Relaxed structures: In0.5Ga0.5P/In0.1875Al0.25Ga0.5625P on GaAs(001)

Each layer is strained to the substrate's lattice, and an alloy is one quasirandom cell.

A superlattice of the two layers (Al7Ga24In17P48), relaxed in r2SCAN:
96
Lattice="7.9917 0 0 0 7.9917 0 0 0 33.2024" pbc="T T T"
Ga 7.952 3.993 0.643
Ga 4.039 0.002 0.671
In 7.956 0.009 0.698
Ga 4.028 3.995 0.683
P 1.988 3.995 1.907
P 2.118 0.006 2.023
P 5.996 4.05 2.031
P 5.877 7.919 2.148
In 2.043 2.04 3.503
Ga 5.952 5.947 3.465
In 2.031 5.956 3.493
In 5.96 2.028 3.553
P 7.873 5.988 4.835
P 0.019 1.989 4.988
P 4.109 5.88 4.957
P 3.988 2.108 5.11
Ga 4.035 4.039 6.447
In 7.958 4.036 6.437
In 4.03 7.947 6.441
In 7.949 7.937 6.441
P 2.106 4.106 7.804
P 5.888 3.999 7.916
P 1.993 7.874 7.919
P 5.99 0.001 8.031
In 2.03 2.029 9.267
Ga 5.953 2.034 9.285
Ga 2.035 5.953 9.26
Ga 5.961 5.962 9.271
P 0.002 5.88 10.516
P 7.881 2.111 10.634
P 3.997 5.992 10.627
P 4.1 1.989 10.744
Ga 4.021 4.032 11.98
Ga 7.951 4.04 11.988
Ga 4.034 7.944 12.014
In 7.96 7.95 11.972
P 2.003 4.003 13.232
P 5.971 4.119 13.344
P 2.091 7.986 13.34
P 5.907 7.858 13.454
In 2.038 2.035 14.811
In 5.958 2.027 14.767
In 2.028 5.957 14.829
Ga 5.951 5.949 14.857
P 7.894 5.892 16.219
P 7.971 2.096 16.255
P 4.081 5.984 16.332
P 4.023 1.998 16.368
Ga 4.028 3.989 17.641
Ga 7.947 3.991 17.637
In 7.948 7.989 17.645
Al 4.034 0.003 17.664
P 2.004 3.927 18.892
P 2.09 0.088 18.998
P 5.973 3.997 19.022
P 5.894 7.989 19.135
Ga 2.035 2.042 20.336
Al 5.967 2.031 20.38
In 2.032 5.968 20.374
Al 5.959 5.961 20.391
P 0.013 2.099 21.625
P 3.991 2.017 21.736
P 7.898 5.897 21.722
P 4.088 5.991 21.833
Ga 4.007 0.026 23.108
In 7.981 0.026 23.085
Ga 4.006 3.983 23.092
Ga 7.983 3.977 23.08
P 2.011 3.997 24.394
P 5.984 3.984 24.414
P 2.088 0.003 24.498
P 5.903 0.015 24.523
Ga 2.034 2.033 25.757
Ga 5.965 2.035 25.759
Ga 2.033 5.962 25.762
Al 5.965 5.962 25.766
P 7.985 2.088 27.001
P 0.005 5.9 27.026
P 4.01 2.012 27.107
P 3.995 5.983 27.134
Al 4.008 0.021 28.442
In 7.977 0.015 28.438
Ga 4.005 3.978 28.43
Ga 7.983 3.975 28.416
P 2.006 3.9 29.709
P 2.096 0.112 29.814
P 5.983 3.993 29.772
P 5.892 0.001 29.884
Al 5.97 2.031 31.141
Al 5.963 5.961 31.138
Ga 2.037 2.041 31.178
In 2.032 5.968 31.152
P 7.977 2.086 32.43
P 4.026 2.019 32.536
P 7.888 5.91 32.484
P 4.102 5.98 32.589
